Relaxed surfaces of Co19Si8B4 (C2)

Miller indices refer to the conventional cell with roughly a = 9.6 Å, b = 8.6 Å, c = 8.5 Å, beta = 116.0°. A slab's termination, or an adsorbate's site, needn't be the most stable one. Unless it was free, the lattice is the bulk crystal's, which may come from another functional.

A (20-3) slab with BCo15Si8 beyond the crystal's formula (B13Co72Si32, net moment 71.3 μB), relaxed in r2SCAN:
117
Lattice="8.5335 0 0 -4.2667 12.9823 0 0 0 25.0001" pbc="T T F"
Si 7.014 2.796 7.231
Co 6.043 0.682 7.564
Si 1.461 11.438 7.602
Co -0.576 12.535 7.628
Si -2.841 12.823 7.621
Co 3.649 11.82 7.841
Co -2.508 10.625 7.984
Si -1.49 8.557 8.129
Co 2.481 9.449 8.148
Co -0.069 1.402 8.195
Si 2.753 7.231 8.287
Co 4.832 8.268 8.344
B 4.307 1.326 8.518
Co 0.555 7.542 8.458
Co -0.012 10.135 8.646
Co -1.801 6.4 8.652
Co 1.754 5.196 8.814
Si 5.711 4.388 8.916
B 4.249 10.169 8.891
Co -0.619 3.974 8.965
Co 3.683 3.262 9.1
Si 1.412 2.984 9.151
Co 2.507 1.001 9.349
Co 6.016 2.202 9.318
Co 4.202 5.926 9.324
B -0.014 5.911 9.538
Si 7.184 0.203 9.647
Si -1.391 11.724 9.726
Co 0.667 12.774 9.74
Co -3.586 12.068 9.861
Co 2.524 10.989 9.999
Si 1.364 8.942 10.139
Co -2.511 9.711 10.213
B 4.248 1.727 10.411
Si 5.637 7.481 10.405
Co 3.591 8.631 10.376
Co -0.668 7.84 10.507
Co 0.022 1.783 10.555
Co 1.76 6.778 10.668
Si 2.87 4.718 10.831
Co -1.725 5.466 10.865
Co 0.638 4.428 11.018
Co 0.011 10.5 11.016
Co 4.928 3.643 11.189
B 4.271 10.5 11.153
Co 2.527 2.524 11.339
Si 7.19 3.285 11.437
Co 6.003 1.29 11.566
Co 3.574 0.18 11.745
Co 4.259 6.275 11.701
B 0.001 6.316 11.819
Si 1.33 0.621 11.924
Si 1.402 12.081 11.943
Co 3.634 12.399 11.878
Co -2.499 11.343 12.078
Co 2.477 10.056 12.272
Co 4.909 8.921 12.44
Si -1.404 9.298 12.38
B 4.258 2.086 12.5
Si 2.863 7.856 12.62
Co 0.642 8.234 12.56
Co -1.79 7.099 12.728
Co 1.768 5.811 12.922
Si 1.33 3.551 13.077
Co -0.632 4.755 13.122
Si 5.669 5.074 13.057
B 4.268 10.838 13.181
Co 3.574 3.992 13.255
Co -0.008 10.879 13.299
Co 6.003 2.882 13.434
Si 7.19 0.887 13.563
Co 2.527 1.647 13.661
Co 4.928 0.529 13.811
B 0.004 6.654 13.847
Co 4.277 6.654 13.984
Co -3.629 12.727 13.982
Co 2.542 11.688 14.135
Si -1.397 12.437 14.169
Co -2.507 10.376 14.332
Co 0.022 2.389 14.445
Co 3.599 9.315 14.493
B 4.248 2.445 14.589
Co -0.676 8.523 14.624
Si 1.371 9.674 14.595
Co 1.755 7.444 14.787
Si 5.631 8.212 14.861
Co -1.743 6.165 15.001
Co 0.681 5.086 15.139
Co 4.934 4.38 15.26
Si 2.876 5.43 15.274
Si 7.184 3.969 15.354
B 4.253 11.243 15.462
Co 6.016 1.97 15.683
Co 2.507 3.171 15.651
Co -0.065 11.228 15.677
Si 1.412 1.188 15.849
Co 3.683 0.91 15.9
Co 7.915 0.198 16.035
B -0.017 6.985 16.109
Si 1.444 12.766 16.084
Co -2.513 11.958 16.187
Co 2.466 10.754 16.348
Co 4.255 7.019 16.354
B 4.307 2.846 16.482
Co 4.822 9.612 16.542
Co 0.565 8.886 16.656
Si -1.513 9.924 16.713
Co -0.069 2.77 16.805
Co -1.786 7.705 16.852
Si 2.776 8.597 16.871
Co 1.759 6.529 17.016
Co -0.618 5.334 17.159
Co 6.043 3.49 17.436
Si 1.426 4.331 17.379
Co 3.69 4.619 17.372
Si 5.728 5.716 17.398
Si 7.014 1.376 17.769

A (20-3) slab with B3Co23Si12 beyond the crystal's formula (B15Co80Si36, net moment 77.1 μB), relaxed in r2SCAN:
131
Lattice="8.5335 0 0 -4.2667 12.9823 0 0 0 26.1388" pbc="T T F"
Si 1.442 1.659 7.167
Si 2.843 11.793 7.541
Co -1.797 12.551 7.474
Si -1.44 10.326 7.588
Co 0.585 11.422 7.571
Co 2.524 9.533 7.817
Co 4.895 10.769 7.765
Si 1.487 7.441 7.93
Co -2.474 8.36 8.086
Si 5.761 6.133 8.216
Co 3.686 7.187 8.229
Co 0.03 0.339 8.263
B 4.227 0.24 8.415
Co -0.57 6.494 8.388
Co 1.779 5.328 8.557
Co 0.084 9.019 8.583
Si 2.827 3.305 8.742
Co 0.613 2.95 8.826
Co 6.79 4.095 8.755
B 4.302 9.07 8.817
Co 4.89 2.2 9.008
Co 2.563 1.121 9.175
Si 7.189 1.878 9.249
Co 4.313 4.829 9.24
Co 1.75 12.905 9.255
B 0 4.853 9.471
Si 1.361 10.652 9.693
Co 3.603 10.968 9.7
Co -0.712 11.733 9.669
Si -2.983 12.239 9.717
Co -2.54 9.982 9.907
Si -1.371 7.953 10.106
Co 2.452 8.624 10.067
B 4.267 0.692 10.322
Si 2.893 6.399 10.286
Co 4.919 7.558 10.27
Co 0.668 6.872 10.383
Co -1.79 5.733 10.526
Si 5.645 3.674 10.784
Co 1.716 4.406 10.769
Si 1.327 2.157 10.881
Co -0.64 3.371 10.964
B 4.255 9.443 11.01
Co -0.021 9.489 11.047
Co 3.569 2.603 11.05
Co 6.002 1.472 11.27
Si 2.881 12.458 11.322
Co 2.512 0.239 11.501
Co 4.243 5.236 11.63
Co 0.636 12.133 11.613
B -0.013 5.245 11.706
Co -3.644 11.369 11.796
Co 2.507 10.268 11.906
Si -1.354 10.99 12.04
Co -2.535 9.002 12.113
Co -0.026 0.994 12.179
Co 3.553 7.901 12.314
B 4.253 1.051 12.409
Co -0.652 7.139 12.401
Si 5.624 6.804 12.521
Si 1.296 8.387 12.476
Co 1.749 6.102 12.589
Co 6.742 4.775 12.815
Co 0.635 3.696 13.031
Si 2.861 4.078 13.005
Si 7.128 2.568 13.134
Co 4.902 2.949 13.107
B 4.245 9.814 13.069
Co 2.475 1.87 13.324
Co 6.016 0.543 13.55
Si -2.91 12.824 13.618
B -0.014 5.594 13.73
Si 1.296 11.24 13.663
Co -0.652 12.488 13.738
Co 3.553 11.727 13.825
Co 4.241 5.651 13.959
Co -2.535 10.626 14.025
Si -1.354 8.638 14.099
Co 2.507 9.36 14.233
Co 4.889 8.259 14.343
B 4.254 1.401 14.433
Co -0.024 1.41 14.509
Co 0.636 7.495 14.526
Co -1.755 6.407 14.638
Si 2.881 7.169 14.817
Co 1.735 5.173 14.869
Co -0.697 4.042 15.089
Co -0.021 10.139 15.092
B 4.255 10.184 15.129
Co 3.626 3.274 15.174
Si 5.593 4.488 15.258
Co 5.983 2.239 15.37
Si 1.378 2.971 15.355
Co 2.477 0.912 15.613
B 0.001 5.953 15.817
Co 0.668 12.755 15.756
Si 7.16 0.246 15.853
Co -3.615 12.069 15.869
Si -1.371 11.675 16.033
Co 2.452 11.004 16.072
Co -2.54 9.646 16.232
Si 5.551 7.388 16.421
Co 3.603 8.66 16.439
Si 1.361 8.975 16.446
Co -0.712 7.894 16.47
B 4.267 1.792 16.668
Co 0.046 1.816 16.899
Si 2.922 4.767 16.89
Co 1.75 6.722 16.884
Co -1.704 5.524 16.964
Co 0.623 4.446 17.13
Co 4.879 3.695 17.313
B 4.302 10.557 17.322
Co 2.523 2.55 17.384
Si 7.094 3.34 17.397
Co 6.046 1.317 17.582
Co 0.084 10.609 17.556
B -0.04 6.406 17.724
Co 3.697 0.151 17.75
Si 1.494 0.513 17.923
Co 4.297 6.306 17.876
Co 3.686 12.44 17.91
Co -2.474 11.268 18.053
Si 1.487 12.187 18.209
Co 2.524 10.094 18.321
Co 4.895 8.859 18.374
Si 2.843 7.835 18.598
Co 0.585 8.206 18.568
Si -1.44 9.302 18.551
Co -1.797 7.077 18.664
Si 5.709 4.986 18.971

A (20-3) slab with BCo15Si6 beyond the crystal's formula (B13Co72Si30, net moment 74.6 μB), relaxed in r2SCAN:
115
Lattice="8.5335 0 0 -4.2667 12.9823 0 0 0 24.1778" pbc="T T F"
Si 5.705 6.175 7.218
Co 3.662 7.267 7.233
Si 1.392 7.565 7.216
Co -2.504 8.387 7.182
Co -0.633 6.54 7.407
Co 1.749 5.363 7.577
Si 2.773 3.292 7.717
Co -0.108 9.165 7.75
Co 6.733 4.182 7.751
Si 7.019 1.971 7.898
Co 0.563 3.001 7.937
Co 4.819 2.276 8.061
B 4.317 9.053 8.108
Co 2.464 1.133 8.252
Co 4.237 4.87 8.253
Si -2.824 12.098 8.38
Co 1.743 12.92 8.407
B -0.023 4.904 8.477
Si 1.425 10.724 8.719
Co 3.707 10.974 8.659
Co -0.655 11.678 8.682
Co -0.049 0.65 8.9
Co 2.507 8.735 8.933
Co -2.455 9.946 8.886
B 4.237 0.646 9.15
Si -1.37 7.912 9.215
Si 2.855 6.47 9.331
Co 4.916 7.503 9.33
Co 0.658 6.81 9.445
Co -1.751 5.73 9.582
Si 5.627 3.677 9.747
Co 1.747 4.444 9.804
Si 1.363 2.209 9.994
Co -0.678 3.376 9.969
B 4.261 9.461 9.992
Co 3.586 2.582 10.096
Co 0.019 9.49 10.085
Co 6.018 1.512 10.262
Si 2.887 12.437 10.397
Co 2.542 0.195 10.474
Co 4.271 5.239 10.613
Co 0.658 12.143 10.63
B -0.001 5.241 10.746
Co -3.589 11.365 10.775
Co 2.539 10.256 10.921
Co -2.522 9.022 11.125
Si -1.311 10.988 11.061
Co -0.012 1.01 11.287
Co 3.583 7.919 11.341
B 4.265 1.052 11.412
Si 5.667 6.83 11.533
Co -0.63 7.156 11.453
Si 1.338 8.361 11.483
Co 1.771 6.094 11.654
Co 6.735 4.802 11.862
Co 0.635 3.67 12.034
Si 2.856 4.046 11.981
Co 4.902 2.975 12.144
B 4.271 9.814 12.089
Si 7.123 2.599 12.197
Co 2.469 1.843 12.316
Co 6.038 0.551 12.524
Si -2.867 12.798 12.645
Si 1.338 11.267 12.695
Co -0.63 12.472 12.725
B -0.001 5.593 12.766
Co 3.583 11.709 12.836
Co 4.254 5.635 12.891
Si -1.311 8.639 13.116
Co -2.522 10.605 13.052
Co 2.539 9.372 13.256
B 4.266 1.404 13.432
Co 4.945 8.263 13.403
Co 0.658 7.485 13.548
Co 0.004 1.406 13.565
Co -1.725 6.45 13.704
Si 2.887 7.19 13.781
Co 1.752 5.134 13.916
Co -0.68 4.063 14.082
Co 0.019 10.137 14.093
Co 3.589 3.269 14.209
Si 5.629 4.436 14.184
B 4.261 10.167 14.186
Co 6.014 2.201 14.374
Si 1.36 2.968 14.43
Co 2.516 0.915 14.596
Co 0.658 12.817 14.733
Si 7.121 0.175 14.846
Co -3.618 12.125 14.848
B -0.03 5.999 15.028
Si -1.37 11.715 14.963
Co 2.507 10.893 15.244
Co 4.218 5.995 15.278
Co -2.455 9.682 15.292
Co -0.655 7.949 15.495
Co 3.707 8.653 15.518
Si 1.425 8.903 15.459
B 4.244 1.742 15.701
Co 1.743 6.707 15.771
Si 5.709 7.53 15.797
Co -0.03 1.776 15.924
Co -1.803 5.512 15.926
Co 0.552 4.369 16.117
B 4.317 10.574 16.069
Co 4.83 3.645 16.241
Si 2.752 4.674 16.28
Co 2.466 2.463 16.427
Co -0.108 10.463 16.428
Si 7.039 3.354 16.46
Co 6.015 1.282 16.601
Co 3.633 0.105 16.771
Co 3.662 12.36 16.945
Si 1.439 0.471 16.96
Co -2.504 11.241 16.996
Si 1.392 12.063 16.962

A (20-3) slab with B3Co25Si14 beyond the crystal's formula (B15Co82Si38, net moment 75.2 μB), relaxed in r2SCAN:
135
Lattice="8.5335 0 0 -4.2667 12.9823 0 0 0 26.3945" pbc="T T F"
Co 3.734 1.725 7.143
Si 1.489 1.656 7.254
Si 5.101 3.548 7.4
Co -1.805 12.518 7.618
Si -1.439 10.306 7.684
Co 0.587 11.432 7.68
Si 2.838 11.811 7.666
Co 2.526 9.538 7.944
Co 4.892 10.758 7.883
Si 1.478 7.447 8.09
Co -2.475 8.339 8.219
Co 0.048 0.34 8.341
Si 5.741 6.096 8.331
Co 3.685 7.194 8.35
B 4.247 0.299 8.461
Co -0.585 6.467 8.51
Si 2.846 3.293 8.556
Co 1.759 5.313 8.67
Co 0.069 9.022 8.714
Co 6.76 4.077 8.856
Co 0.638 2.943 8.954
B 4.301 9.068 8.95
Co 4.934 2.178 9.219
Co 4.271 4.781 9.344
Co 2.569 1.153 9.356
Si 7.237 1.852 9.413
Co 1.755 12.891 9.418
B 0.001 4.826 9.588
Si 1.364 10.649 9.807
Co 3.614 10.975 9.824
Co -0.704 11.75 9.764
Si -2.977 12.265 9.834
Co -2.512 9.99 10.028
Si -1.367 7.948 10.24
Co 2.457 8.617 10.196
Si 2.908 6.381 10.398
Co 4.917 7.564 10.403
B 4.266 0.678 10.49
Co 0.679 6.871 10.501
Co -1.765 5.729 10.646
Si 5.652 3.684 10.926
Co 1.742 4.4 10.874
Si 1.337 2.166 11.025
Co -0.636 3.377 11.08
B 4.266 9.444 11.124
Co 3.582 2.604 11.218
Co -0.012 9.49 11.171
Co 6.015 1.473 11.419
Si 2.885 12.452 11.467
Co 2.517 0.229 11.639
Co 0.639 12.118 11.739
B 0.003 5.243 11.82
Co 4.259 5.227 11.762
Co -3.632 11.364 11.918
Co 2.519 10.264 12.032
Co -2.529 9.004 12.238
Si -1.344 10.987 12.172
Co -0.018 0.988 12.312
Co 3.561 7.902 12.447
B 4.257 1.049 12.545
Co -0.642 7.139 12.521
Si 5.635 6.805 12.64
Si 1.304 8.389 12.603
Co 1.748 6.103 12.706
Co 6.749 4.777 12.93
Co 0.645 3.681 13.135
Si 2.869 4.079 13.132
B 4.254 9.814 13.197
Si 7.135 2.566 13.263
Co 4.912 2.964 13.259
Co 2.482 1.868 13.464
Co 6.015 0.542 13.688
B -0.009 5.596 13.85
Si 1.304 11.238 13.792
Si -2.899 12.822 13.755
Co 3.561 11.726 13.948
Co -0.642 12.489 13.873
Co 4.249 5.657 14.082
Si -1.344 8.64 14.223
Co -2.529 10.623 14.157
Co 2.519 9.363 14.363
Co 4.902 8.263 14.477
Co -0.007 1.418 14.633
B 4.27 1.402 14.574
Co 0.639 7.51 14.656
Co -1.75 6.416 14.755
Si 2.885 7.175 14.928
Co 1.748 5.172 14.975
Co -0.685 4.042 15.176
Co -0.012 10.137 15.224
Co 3.631 3.268 15.314
B 4.266 10.183 15.27
Si 5.603 4.48 15.37
Co 6.009 2.245 15.52
Si 1.385 2.962 15.469
Co 2.502 0.916 15.748
B -0.001 5.967 15.904
Co 0.679 12.756 15.894
Si 7.175 0.264 15.997
Co -3.617 12.064 15.992
Co 2.457 11.011 16.198
Si -1.367 11.68 16.155
Co -2.512 9.637 16.366
Si 5.556 7.362 16.56
Co -0.704 7.878 16.631
Co 3.614 8.652 16.571
Si 1.364 8.979 16.588
B 4.268 1.819 16.807
Si 2.97 4.794 16.982
Co -1.698 5.493 17.039
Co 1.755 6.736 16.976
Co 0.004 1.864 17.05
Co 0.667 4.467 17.176
Co 4.904 3.702 17.441
B 4.301 10.56 17.444
Co 2.494 2.569 17.538
Co 6.026 1.333 17.724
Co 0.069 10.605 17.681
Si 7.113 3.352 17.838
Co 3.682 0.178 17.884
B -0.019 6.346 17.934
Co 3.685 12.433 18.044
Si 1.474 0.55 18.063
Co 4.315 6.305 18.053
Co -2.475 11.288 18.176
Si 1.478 12.18 18.304
Co 4.892 8.869 18.511
Co 2.526 10.089 18.451
Si 2.838 7.817 18.729
Co 0.587 8.195 18.715
Si -1.439 9.322 18.71
Co -1.805 7.109 18.776
Si 0.834 3.097 18.994
Si 5.756 4.989 19.141
Co -0.533 4.92 19.252

A (20-3) slab with BCo17Si10 beyond the crystal's formula (B13Co74Si34, net moment 72.8 μB), relaxed in r2SCAN:
121
Lattice="8.5335 0 0 -4.2667 12.9823 0 0 0 25.1902" pbc="T T F"
Si 2.774 5.21 7.25
Co 0.539 5.264 7.175
Si -0.818 7.089 7.442
Si 1.474 0.897 7.736
Co -0.577 2.003 7.706
Si 5.711 2.338 7.683
Co 1.798 3.105 7.655
Co 6.025 0.091 8.012
Co 3.668 1.291 7.957
Si 2.795 10.999 8.23
Co 4.215 3.862 8.298
Co -1.776 11.882 8.26
Si -1.46 9.649 8.392
Co 0.587 10.734 8.437
B 0.034 3.847 8.523
Si 1.435 6.849 8.555
Co 4.866 10 8.557
Co 2.522 8.842 8.742
Co 4.239 12.587 8.73
Co -2.488 7.647 8.869
B -0.021 12.606 9.03
Co 3.636 6.445 9.069
Si 5.662 5.436 9.264
Co -0.617 5.718 9.267
Co 1.77 4.74 9.432
Co 0.02 8.318 9.378
Co 6.771 3.446 9.472
Si 2.875 2.695 9.75
B 4.267 8.393 9.67
Si 7.125 1.197 9.805
Co 0.633 2.288 9.805
Co 4.919 1.592 9.927
Co 2.496 0.48 10.105
Si -2.915 11.42 10.253
Co 1.72 12.174 10.301
B -0.017 4.183 10.524
Si 1.341 9.917 10.482
Co -0.684 11.098 10.484
Co 3.569 10.327 10.585
Co 4.274 4.25 10.673
Co -2.545 9.244 10.775
Si -1.399 7.208 10.918
Co 2.483 7.921 10.949
Co 4.885 6.898 11.092
Co 4.24 12.969 11.11
B -0.024 12.965 11.228
Co 0.648 6.119 11.32
Co 6.775 5.001 11.438
Co 1.726 3.764 11.644
Si 2.902 5.755 11.551
Co -0.709 2.643 11.836
Co -0.039 8.74 11.804
B 4.235 8.786 11.888
Si 1.38 1.566 12.022
Co 3.625 1.879 11.982
Si 5.59 3.092 12.037
Co 6.002 0.834 12.152
Co -1.81 12.523 12.382
Si 2.833 11.777 12.485
B -0.017 4.559 12.595
Co 4.882 10.703 12.635
Co 0.615 11.398 12.555
Si -1.434 10.323 12.705
Co 2.456 9.577 12.808
Co -2.531 8.285 13.038
Si 5.59 6.027 13.153
Co 3.625 7.24 13.208
Si 1.38 7.553 13.168
B 4.235 0.332 13.302
Co -0.039 0.378 13.386
Co -0.709 6.475 13.354
Co 1.726 5.354 13.546
Si 2.902 3.363 13.64
Co 6.775 4.118 13.752
Co 0.648 2.999 13.87
B 4.243 9.136 13.963
Co 4.885 2.221 14.099
Co -0.027 9.132 14.081
Co 2.483 1.198 14.241
Si 7.135 1.91 14.273
Co 1.722 12.857 14.415
Co 4.274 4.869 14.518
Co -0.698 11.774 14.605
B -0.017 4.935 14.666
Co 3.583 11.003 14.707
Si -2.925 12.183 14.709
Co -2.547 9.927 14.889
Si 1.351 10.681 14.937
Co 2.496 8.638 15.085
Co 4.919 7.526 15.263
Si 2.875 6.424 15.44
Co 0.633 6.83 15.385
Si -1.408 7.921 15.385
B 4.267 0.725 15.521
Co -1.763 5.672 15.718
Co 0.02 0.8 15.812
Co 1.77 4.379 15.758
Co -0.617 3.401 15.923
Si 5.662 3.683 15.927
Co 3.636 2.673 16.121
B 4.246 9.495 16.16
Co 6.045 1.471 16.321
Co 2.522 0.277 16.448
Co -0.028 9.514 16.46
Si 1.435 2.27 16.636
Co 0.599 12.101 16.634
B 0.034 5.271 16.667
Co -3.68 11.367 16.753
Si 2.806 12.452 16.798
Co 4.215 5.257 16.893
Co 2.491 10.219 16.931
Si -1.471 11.102 16.96
Co 3.668 7.828 17.233
Co -2.508 9.028 17.178
Co 1.798 6.014 17.535
Si 5.711 6.781 17.507
Co -0.577 7.116 17.484
Si 1.474 8.222 17.454
Si 7.715 2.029 17.749
Si 2.774 3.908 17.941
Co 0.539 3.854 18.015

A (20-3) slab with BCo4Si4 beyond the crystal's formula (B17Co80Si36, net moment 73.4 μB), relaxed in r2SCAN:
133
Lattice="8.5335 0 0 -4.2667 12.9823 0 0 0 26.4375" pbc="T T F"
Si 5.698 6.919 7.317
B 4.296 1.144 7.385
Co 6.703 4.82 7.645
Si 7.1 2.621 7.724
Co 0.586 3.713 7.72
Si 2.85 4.061 7.697
Co 4.874 2.935 7.818
Co 2.543 1.812 7.951
Si -2.796 12.727 8.13
Co 6.018 0.638 8.165
Co -0.568 12.488 8.293
Co 4.305 5.578 8.412
Si 1.507 11.383 8.387
Co 3.689 11.764 8.545
B -0.044 5.499 8.568
Co -2.49 10.593 8.697
Co 0.041 1.31 8.758
Si -1.434 8.569 8.887
Co 2.528 9.345 8.898
Co 4.883 8.208 8.975
B 4.276 1.386 9.188
Co 0.624 7.458 9.157
Co -1.702 6.386 9.327
Co 1.749 5.182 9.404
Si 2.927 7.128 9.395
Co 0.047 10.099 9.394
B 4.268 10.11 9.608
Si 1.362 2.922 9.82
Co 3.606 3.255 9.849
Co -0.712 4.006 9.821
Si 5.55 4.516 9.87
Co 6.014 2.255 10.039
Co 2.436 0.895 10.242
Si 7.16 0.215 10.272
Si -1.373 11.65 10.427
Co 0.652 12.782 10.408
B 0.002 5.95 10.472
Co -3.596 12.128 10.538
Co 2.482 10.982 10.681
Si 1.381 8.926 10.93
Co -2.549 9.665 10.914
Si 5.595 7.416 11.038
Co 3.628 8.626 11.111
B 4.254 1.709 11.159
Co -0.021 1.769 11.197
Co -0.696 7.861 11.201
Co 1.737 6.728 11.419
Si 2.883 4.733 11.471
Co -1.754 5.493 11.65
Co 0.641 4.405 11.763
Co -0.021 10.486 11.777
Co 4.896 3.632 11.941
B 4.257 10.497 11.857
Co 2.507 2.546 12.057
Si 7.183 3.266 12.199
Co 5.998 1.277 12.255
Co 4.243 6.247 12.331
Co 3.556 0.174 12.471
Si 1.298 0.659 12.622
B -0.01 6.308 12.556
Co 3.617 12.392 12.554
Co -2.512 11.355 12.738
Si 1.359 12.057 12.667
Co 2.477 10.029 12.967
B 4.241 2.086 13.219
Co 4.906 8.951 13.176
Si -1.401 9.332 13.154
Si 2.865 7.822 13.283
Co 0.64 8.203 13.261
Co -1.789 7.126 13.47
Co 1.755 5.799 13.699
Si 1.298 3.513 13.816
Si 5.625 5.097 13.77
Co -0.65 4.762 13.884
B 4.257 10.846 13.881
Co 3.556 3.998 13.966
Co -0.024 10.908 14.107
Si 7.183 0.906 14.238
Co 5.998 2.895 14.182
Co 2.507 1.626 14.38
Co 4.896 0.54 14.496
B -0.01 6.657 14.58
Co 4.246 6.668 14.66
Co -3.626 12.749 14.675
Co 2.513 11.661 14.787
Co -2.53 10.427 15.018
Si -1.384 12.421 14.967
Co -0.021 2.403 15.24
Co 3.571 9.293 15.236
B 4.254 2.463 15.278
Co -0.639 8.528 15.327
Si 1.329 9.738 15.4
Co 1.717 7.489 15.523
Si 5.648 8.228 15.508
Co -1.785 6.172 15.756
Co 0.671 5.026 15.899
Co 4.919 4.372 16.029
Si 2.893 5.505 16.011
B 4.269 11.204 15.965
Co 2.436 3.277 16.196
Si 7.16 3.957 16.166
Co 6.014 1.917 16.399
Co 7.822 0.166 16.616
Co 3.606 0.917 16.589
Si 1.362 1.25 16.617
Si 1.284 12.638 16.567
B 0.001 7.044 16.829
Co 4.314 7.055 17.044
Si -1.34 10.026 17.043
Co -2.518 11.972 17.033
Co 2.565 10.769 17.11
B 4.276 2.785 17.25
Co 4.89 9.696 17.28
Co -1.738 7.809 17.539
Co 0.616 8.946 17.462
Si 2.832 8.585 17.551
Co 0.041 2.862 17.68
Co 1.777 6.562 17.74
Co -0.577 5.39 17.892
B 4.223 11.655 17.87
Co 0.038 11.576 18.026
Co 3.699 4.666 18.144
Si 5.774 5.771 18.05
Co 6.018 3.534 18.272
Si 1.471 4.428 18.307
Co 2.543 2.36 18.487
Co 4.874 1.237 18.62
Si 2.85 0.111 18.741
Co 0.586 0.459 18.717
Si 7.1 1.551 18.714
Co 2.436 12.334 18.793
B 4.296 3.028 19.053
Si 1.432 10.236 19.12

A (20-3) slab with BCo4Si4 beyond the crystal's formula (B17Co80Si36, net moment 74 μB), relaxed in r2SCAN:
133
Lattice="8.5335 0 0 -4.2667 12.9823 0 0 0 26.1388" pbc="T T F"
Si 1.436 1.572 7.101
Si -1.451 10.312 7.531
Si 2.836 11.794 7.544
Co -1.794 12.527 7.472
Co 0.581 11.407 7.568
Co 2.482 9.548 7.798
Co 4.893 10.766 7.759
B -0.017 4.632 7.912
Si 1.476 7.475 8.057
Co -2.47 8.361 8.094
Co 3.669 7.203 8.234
Co 0.027 0.326 8.269
Si 5.718 6.159 8.251
Co -0.593 6.439 8.306
B 4.226 0.239 8.407
Co 1.724 5.302 8.507
Co 0.031 9.037 8.597
Co 0.587 2.952 8.661
Co 6.796 4.111 8.695
Si 2.832 3.301 8.763
B 4.285 9.075 8.809
Co 4.886 2.2 9.004
Co 2.54 1.125 9.157
Si 7.182 1.882 9.235
Co 4.284 4.832 9.258
Co 1.749 12.91 9.252
B -0.018 4.96 9.731
Si 1.368 10.653 9.694
Co 3.608 10.969 9.699
Co -0.706 11.736 9.658
Si -2.974 12.227 9.717
Co -2.53 9.974 9.902
Si -1.369 7.944 10.119
Co 2.5 8.641 10.078
B 4.268 0.691 10.316
Si 2.898 6.42 10.31
Co 4.927 7.558 10.275
Co 0.664 6.832 10.403
Co -1.794 5.737 10.533
Si 5.647 3.681 10.783
Co 1.754 4.418 10.772
Si 1.342 2.169 10.873
Co -0.617 3.359 10.946
Co 3.577 2.606 11.044
B 4.254 9.44 11.011
Co -0.013 9.484 11.042
Co 6.01 1.482 11.26
Si 2.883 12.456 11.323
Co 2.518 0.243 11.494
Co 4.256 5.235 11.648
Co 0.641 12.13 11.61
B -0.004 5.258 11.699
Co -3.633 11.366 11.789
Co 2.505 10.273 11.913
Si -1.344 10.989 12.037
Co -2.526 9.003 12.115
Co -0.012 0.993 12.155
Co 3.568 7.9 12.336
B 4.261 1.051 12.398
Co -0.654 7.143 12.416
Si 1.314 8.368 12.444
Si 5.63 6.799 12.529
Co 1.758 6.103 12.618
Co 6.76 4.768 12.824
Co 0.65 3.7 13.021
Si 2.88 4.082 13.017
Si 7.147 2.563 13.122
Co 4.917 2.945 13.118
B 4.249 9.814 13.069
Co 2.493 1.877 13.315
Co 6.025 0.542 13.52
Si -2.904 12.828 13.61
B -0.006 5.594 13.74
Si 1.314 11.26 13.695
Co -0.654 12.484 13.723
Co 3.568 11.727 13.803
Co 4.254 5.652 13.984
Co -2.526 10.625 14.024
Si -1.344 8.639 14.101
Co 2.505 9.355 14.226
Co 4.9 8.262 14.35
B 4.263 1.387 14.44
Co -0.011 1.41 14.491
Co 0.641 7.497 14.529
Co -1.749 6.402 14.644
Si 2.883 7.171 14.816
Co 1.743 5.163 14.878
Co -0.689 4.039 15.095
Co -0.013 10.143 15.096
B 4.254 10.187 15.127
Co 3.65 3.286 15.193
Si 5.609 4.476 15.266
Co 6.021 2.227 15.366
Si 1.38 2.964 15.356
Co 2.473 0.908 15.606
Co 0.664 12.795 15.735
Si 7.165 0.226 15.829
B 0.001 5.954 15.823
Co -3.607 12.07 15.864
Si -1.369 11.683 16.019
Co 2.5 10.986 16.061
Co -2.53 9.653 16.236
B 4.249 1.685 16.408
Si 5.559 7.401 16.422
Co 3.608 8.659 16.44
Si 1.368 8.975 16.445
Co -0.706 7.891 16.481
Co 0.017 1.813 16.881
Si 2.915 4.763 16.903
Co 1.749 6.717 16.887
Co -1.727 5.52 16.982
Co 0.62 4.445 17.134
B 4.285 10.552 17.33
Co 2.53 2.534 17.444
Si 7.098 3.344 17.376
Co 4.854 3.693 17.478
Co 0.031 10.59 17.542
Co 5.99 1.343 17.632
B -0.04 6.406 17.731
Co 3.673 0.206 17.833
Si 1.451 0.486 17.888
Co 4.293 6.319 17.869
Co 3.669 12.425 17.905
Co -2.47 11.266 18.045
Si 1.476 12.153 18.082
B 4.25 2.013 18.227
Co 2.482 10.079 18.34
Co 4.893 8.861 18.38
Si 2.836 7.834 18.595
Co 0.581 8.221 18.571
Si -1.451 9.316 18.607
Co -1.794 7.1 18.667
Si 5.703 5.073 19.038
